Relaxed structures: I-42d AgAlS2(101) on I4/mcm TlInSe2(211)

2 cells of AgAlS2(101) on 1 of TlInSe2(211), with [1-1-1] along [1-1-1]; the film is strained by +3.3% and +1.0% in the plane and −2.4% along its normal. The learned potential PET-MAD placed the film on the substrate, for up to three pairs of terminations. DFT then relaxed up to 6 Å on each side of the interface, with the rest of the substrate held and the rest of the film rigid, and the same atoms of each slab alone.

The interface (16 Ag, 16 Al, 14 In, 32 S, 28 Se and 14 Tl atoms), relaxed in r2SCAN+rVV10:
120
Lattice="6.6595 0 0 -1.3501 10.5094 0 0 0 53.76" pbc="T T F"
Tl 5.066 9.832 6.51
Se 2.881 4.249 6.751
Se -0.194 7.074 7.056
Se 1.447 10.318 7.176
In 5.301 4.916 7.305
Se 6.267 2.559 7.824
Tl 2.728 7.492 7.94
In 3.69 2.11 7.978
Tl 1.444 4.854 9.637
In 0.603 10.204 9.66
Se 4.69 9.804 9.873
Se 4.644 5.405 10.332
Se 2.87 1.979 10.492
Se 1.438 8.089 10.96
Tl 6.194 2.449 11.194
In 5.519 7.704 11.194
In 3.749 5.234 12.792
Tl 3.074 10.488 12.792
Se 1.167 4.856 13.036
Se 1.095 0.452 13.524
Se 4.634 7.545 13.657
Se 4.562 3.141 14.145
In 1.98 2.763 14.389
Tl 1.305 8.018 14.389
In 0.21 0.293 15.986
Tl -0.465 5.548 15.986
Se 2.936 10.425 16.23
Se 2.865 6.021 16.718
Se 1.095 2.604 16.852
Se -0.327 8.709 17.34
Tl 4.424 3.077 17.584
In 3.75 8.332 17.584
Tl 2.655 0.607 19.181
In 1.98 5.862 19.181
Se -0.603 5.484 19.425
Se 5.984 1.08 19.913
Se 2.865 8.173 20.046
Se 2.793 3.769 20.534
In 0.21 3.391 20.778
Tl -0.465 8.646 20.778
In 5.144 0.908 22.386
Tl 4.455 6.168 22.375
Se 2.545 0.579 22.564
Se 5.99 3.231 23.244
Se 1.072 6.593 23.203
Se 4.531 9.317 23.736
Tl 2.621 3.568 23.868
In 1.931 8.977 23.913
In 0.09 6.639 25.629
Se 4.208 5.975 25.678
Tl 1.033 1.42 25.985
Se 1.006 8.976 26.345
Se 4.626 1.712 26.947
Tl 4.076 8.903 27.043
Se 0.73 4.902 27.507
In 4.74 4.293 27.645
S 0.991 1.591 29.017
S 3.503 6.698 29.059
Al 5.431 1.372 29.231
Al 1.31 6.289 29.445
S 0.132 8.19 29.708
S 4.26 3.222 30.029
Al 4.688 8.005 30.479
Al 2.028 2.797 30.57
S 3.726 10.104 30.663
S 1.133 4.801 31.12
Ag 1.295 9.603 31.501
Ag 5.372 4.506 31.924
S 1.988 1.466 32.386
S 4.559 6.84 32.404
Ag 6.198 0.626 32.794
Ag 2.219 6.093 33.077
S 5.131 2.858 33.822
S 1.071 8.265 33.755
Al 2.942 2.389 34.215
Al 5.597 7.644 34.215
S 1.805 4.255 34.806
S 4.46 9.51 34.806
Al -0.37 4.016 35.403
Al 2.285 9.271 35.403
S 2.779 0.816 35.832
S 5.434 6.071 35.832
Ag 0.362 0.4 36.589
Ag 3.017 5.655 36.589
S 6.147 2.725 37.245
S 2.142 7.979 37.245
Ag 3.753 2.033 37.881
Ag -0.252 7.287 37.881
S 2.593 4.182 38.667
S 5.248 9.437 38.667
Al 0.429 3.627 39.084
Al 3.083 8.882 39.084
S 3.296 0.239 39.676
S 5.951 5.494 39.676
Al 1.121 0 40.273
Al 3.776 5.255 40.273
S 0.265 2.054 40.701
S 2.92 7.309 40.701
Ag 4.508 1.639 41.458
Ag 0.503 6.893 41.458
S 3.633 3.963 42.115
S -0.371 9.218 42.115
Ag 1.264 3.202 42.781
Ag 3.919 8.457 42.781
S 4.149 0.137 43.522
S 0.145 5.392 43.522
Al 4.647 4.816 43.941
Al 0.642 10.071 43.941
S 0.843 1.409 44.581
S 3.498 6.664 44.581
Al 5.328 1.094 45.251
Al 1.324 6.349 45.251
S 4.36 3.173 45.502
S 0.355 8.428 45.502
Ag 1.836 3.27 45.927
Ag 4.491 8.524 45.927
Ag 5.977 4.349 46.763
Ag 1.972 9.604 46.763
S 5.386 0.109 47.226
S 1.381 5.363 47.226

The strained slab of I-42d AgAlS2(101) alone (16 Ag, 16 Al and 32 S atoms), relaxed in r2SCAN+rVV10:
64
Lattice="6.6595 0 0 -1.3501 10.5094 0 0 0 32" pbc="T T F"
S 0.869 1.677 6.867
S 3.523 6.931 6.867
S 4.186 3.084 7.67
S 0.181 8.338 7.67
Al 5.625 1.426 7.858
Al 1.619 6.68 7.859
Al 2.076 2.746 8.387
Al 4.73 8 8.386
S 1.087 4.79 8.88
S 3.742 10.045 8.88
Ag 5.264 4.402 9.557
Ag 1.26 9.656 9.557
S 1.944 1.511 10.29
S 4.598 6.766 10.29
Ag 6.207 0.751 10.847
Ag 2.202 6.005 10.846
S 5.083 2.934 11.691
S 1.078 8.188 11.691
Al 2.925 2.377 12.119
Al 5.579 7.632 12.119
S 1.787 4.244 12.711
S 4.442 9.498 12.711
Al -0.388 4.005 13.307
Al 2.267 9.259 13.307
S 2.761 0.805 13.736
S 5.416 6.059 13.736
Ag 0.344 0.389 14.493
Ag 2.999 5.643 14.493
S 6.129 2.713 15.15
S 2.124 7.968 15.15
Ag 3.735 2.021 15.785
Ag -0.27 7.276 15.785
S 2.575 4.171 16.571
S 5.23 9.426 16.571
Al 0.411 3.616 16.989
Al 3.066 8.871 16.989
S 3.278 0.227 17.58
S 5.933 5.482 17.58
Al 3.758 5.243 18.177
Al -0.247 10.498 18.177
S 0.248 2.043 18.606
S 2.902 7.298 18.606
Ag 4.49 1.627 19.363
Ag 0.485 6.882 19.363
S 3.616 3.952 20.019
S -0.389 9.207 20.019
Ag 1.246 3.19 20.685
Ag 3.901 8.445 20.685
S 4.132 0.126 21.426
S 0.127 5.38 21.426
Al 4.629 4.805 21.845
Al 0.624 10.059 21.845
S 0.825 1.398 22.485
S 3.48 6.653 22.485
Al 5.311 1.083 23.155
Al 1.306 6.338 23.155
S 4.342 3.162 23.407
S 0.338 8.416 23.407
Ag 1.818 3.258 23.831
Ag 4.473 8.513 23.831
Ag 5.959 4.338 24.667
Ag 1.954 9.592 24.667
S 5.368 0.097 25.13
S 1.364 5.352 25.13

The interface (16 Ag, 16 Al, 14 In, 32 S, 28 Se and 14 Tl atoms), relaxed in r2SCAN+rVV10:
120
Lattice="6.6595 0 0 -1.3501 10.5094 0 0 0 53.76" pbc="T T F"
Tl 5.066 9.832 6.638
Se 2.881 4.249 6.878
Se -0.194 7.074 7.183
Se 1.447 10.318 7.304
In 5.301 4.916 7.433
Se 6.267 2.559 7.951
In 3.69 2.11 8.105
Tl 2.728 7.492 8.067
Tl 1.444 4.854 9.764
In 0.603 10.204 9.788
Se 4.69 9.804 10
Se 4.644 5.405 10.46
Se 2.87 1.979 10.62
Se 1.438 8.089 11.088
Tl 6.194 2.449 11.322
In 5.519 7.704 11.322
In 3.749 5.234 12.919
Tl 3.074 10.488 12.919
Se 1.167 4.856 13.163
Se 1.095 0.452 13.651
Se 4.634 7.545 13.785
Se 4.562 3.141 14.273
In 1.98 2.763 14.517
Tl 1.305 8.018 14.517
In 0.21 0.293 16.114
Tl -0.465 5.548 16.114
Se 2.936 10.425 16.358
Se 2.865 6.021 16.846
Se 1.095 2.604 16.979
Se -0.327 8.709 17.467
Tl 4.424 3.077 17.711
In 3.75 8.332 17.711
Tl 2.655 0.607 19.308
In 1.98 5.862 19.308
Se -0.603 5.484 19.552
Se 5.984 1.08 20.041
Se 2.865 8.173 20.174
Se 2.793 3.769 20.662
In 0.21 3.391 20.906
Tl -0.465 8.646 20.906
Tl 4.434 6.15 22.386
In 5.143 0.91 22.533
Se 2.574 0.492 22.828
Se 1.133 6.633 23.09
Se 5.986 3.243 23.367
Se 4.643 9.367 23.896
Tl 2.587 3.619 24.038
In 2.096 8.868 24.099
In 0.041 6.463 25.44
Se 4.126 6.143 25.606
Tl 1.086 1.303 26.095
Se 1.017 8.685 26.5
Se 4.3 1.746 27.049
Se 0.726 4.671 27.191
In 4.731 4.234 27.3
Tl 4.424 9.129 27.416
Ag 2.248 7.02 28.144
Ag 6.214 1.986 28.944
S 1.179 0.102 29.108
S 3.949 5.556 29.274
Ag 3.596 0.761 29.562
Ag -0.094 6.02 29.642
S 3.452 9.136 30.499
S 0.846 3.764 30.552
Al -1.049 9.742 30.937
Al 2.988 4.431 30.988
S 4.155 2.531 31.421
S 0.108 7.802 31.399
Al 2.26 8.066 32.105
Al 6.296 2.759 32.176
S 3.08 6.001 32.618
S 0.463 0.709 32.651
Ag 2.914 1.221 33.246
Ag 5.547 6.488 33.237
S -0.375 4.095 33.969
S 2.28 9.35 33.969
Ag 2.019 4.788 34.605
Ag 4.674 10.042 34.605
S 3.179 2.638 35.391
S -0.826 7.893 35.391
Al 5.343 3.193 35.808
Al 1.338 8.448 35.808
S 6.481 1.327 36.4
S 2.476 6.582 36.4
Al 1.996 1.566 36.996
Al 4.651 6.82 36.996
S 5.506 4.766 37.425
S 1.502 10.021 37.425
Ag 1.264 5.181 38.182
Ag 3.919 10.436 38.182
S 2.138 2.857 38.839
S 4.793 8.112 38.839
Ag 4.533 3.549 39.474
Ag 0.528 8.804 39.474
S 5.692 1.399 40.26
S 1.687 6.654 40.26
Al 1.197 1.954 40.678
Al 3.852 7.209 40.678
S 2.335 0.088 41.269
S 4.989 5.343 41.269
Al 4.51 0.327 41.866
Al 0.505 5.582 41.866
S 1.361 3.527 42.295
S 4.015 8.782 42.295
Ag 3.771 3.974 43.121
Ag -0.234 9.229 43.121
S 4.617 1.619 43.7
S 0.612 6.874 43.7
Ag 0.266 2.487 44.387
Ag 2.921 7.742 44.387
S 1.47 0.317 45.111
S 4.124 5.572 45.111
Al 3.705 0.756 45.6
Al -0.3 6.011 45.6
Al 2.904 4.008 46.102
Al -1.101 9.263 46.102
S 0.714 4.129 46.29
S 3.368 9.383 46.29
S 3.86 2.356 47.118
S -0.144 7.611 47.118

The strained slab of I-42d AgAlS2(101) alone (16 Ag, 16 Al and 32 S atoms), relaxed in r2SCAN+rVV10:
64
Lattice="6.6595 0 0 -1.3501 10.5094 0 0 0 32" pbc="T T F"
S 3.81 5.014 6.875
S -0.195 10.269 6.874
Ag 0.775 2.039 7.284
Ag 3.431 7.294 7.284
Ag 3.123 0.68 8.147
Ag 5.778 5.935 8.147
S 0.725 3.997 8.607
S 3.38 9.251 8.607
Al 2.973 4.477 8.845
Al -1.032 9.732 8.844
S 4.054 2.568 9.502
S 0.049 7.823 9.502
Al 6.219 2.784 10.155
Al 2.214 8.039 10.154
S 0.397 0.724 10.577
S 3.052 5.978 10.577
Ag 2.826 1.192 11.286
Ag 5.481 6.447 11.286
S -0.371 4.093 11.985
S 2.284 9.348 11.985
Ag 2.023 4.785 12.621
Ag 4.678 10.04 12.621
S 3.182 2.635 13.407
S -0.822 7.89 13.407
Al 5.347 3.19 13.824
Al 1.342 8.445 13.824
S 6.484 1.324 14.416
S 2.479 6.579 14.416
Al 2 1.563 15.013
Al 4.654 6.818 15.013
S 5.51 4.763 15.441
S 1.506 10.018 15.441
Ag 1.268 5.179 16.198
Ag 3.922 10.434 16.198
S 2.142 2.854 16.855
S 4.797 8.109 16.855
Ag 4.536 3.546 17.49
Ag 0.532 8.801 17.49
S 5.696 1.397 18.276
S 1.691 6.651 18.276
Al 1.201 1.952 18.694
Al 3.856 7.206 18.694
S 2.338 0.086 19.285
S 4.993 5.34 19.285
Al 4.513 0.325 19.882
Al 0.509 5.579 19.882
S 1.364 3.525 20.311
S 4.019 8.779 20.311
Ag 3.775 3.971 21.137
Ag -0.23 9.226 21.137
S 4.62 1.617 21.716
S 0.616 6.872 21.716
Ag 0.27 2.485 22.403
Ag 2.925 7.739 22.403
S 1.474 0.315 23.128
S 4.128 5.569 23.128
Al 3.708 0.754 23.617
Al -0.296 6.009 23.617
Al 2.908 4.006 24.118
Al -1.097 9.261 24.118
S 0.717 4.126 24.306
S 3.372 9.381 24.306
S 3.864 2.354 25.134
S -0.141 7.608 25.134
